Relaxed surfaces of SbGaB2O6 (R-3)

Miller indices refer to the conventional cell with roughly a = 4.8 Å, c = 15.3 Å. A slab's termination, or an adsorbate's site, needn't be the most stable one. Unless it was free, the lattice is the bulk crystal's, which may come from another functional.

A (10-14) slab (8 B, 4 Ga, 24 O and 4 Sb atoms), relaxed in r2SCAN+rVV10:
40
Lattice="4.7865 0 0 0 7.5547 0 0 0 24.6635" pbc="T T F"
O 0.987 3.44 7.517
O 4.307 6.85 7.569
B 4.725 0.543 7.956
Sb 2.57 5.987 8.04
O 1.288 0.718 8.207
O 3.563 4.183 8.195
O 3.874 1.565 8.256
Ga 2.248 2.365 8.299
B 0.168 4.138 8.34
O 0.763 4.878 9.347
O 3.168 6.336 10.122
O 1.913 2.511 10.258
Sb 0.037 1.451 10.86
B 2.484 3.495 11.041
Ga 4.782 5.325 10.968
O 1.025 7.029 10.983
B 2.396 7.065 11.012
O 3.839 3.612 11.071
O 3.02 0.347 11.904
O 1.689 4.297 11.859
O 0.705 1.715 12.804
O 4.16 5.665 12.76
O 3.34 2.4 13.593
B 4.696 2.517 13.622
Ga 2.398 0.687 13.696
O 1.368 6.538 13.68
B 4.783 6.501 13.651
Sb 2.357 4.561 13.804
O 0.48 3.501 14.406
O 4.012 7.23 14.541
O 1.631 1.133 15.317
B 2.226 1.874 16.323
Ga 0.145 3.646 16.365
O 3.306 4.447 16.408
O 3.616 1.828 16.468
O 1.105 5.293 16.456
Sb 4.61 0.025 16.623
B 2.455 5.469 16.707
O 1.406 2.572 17.147
O 2.873 6.716 17.095
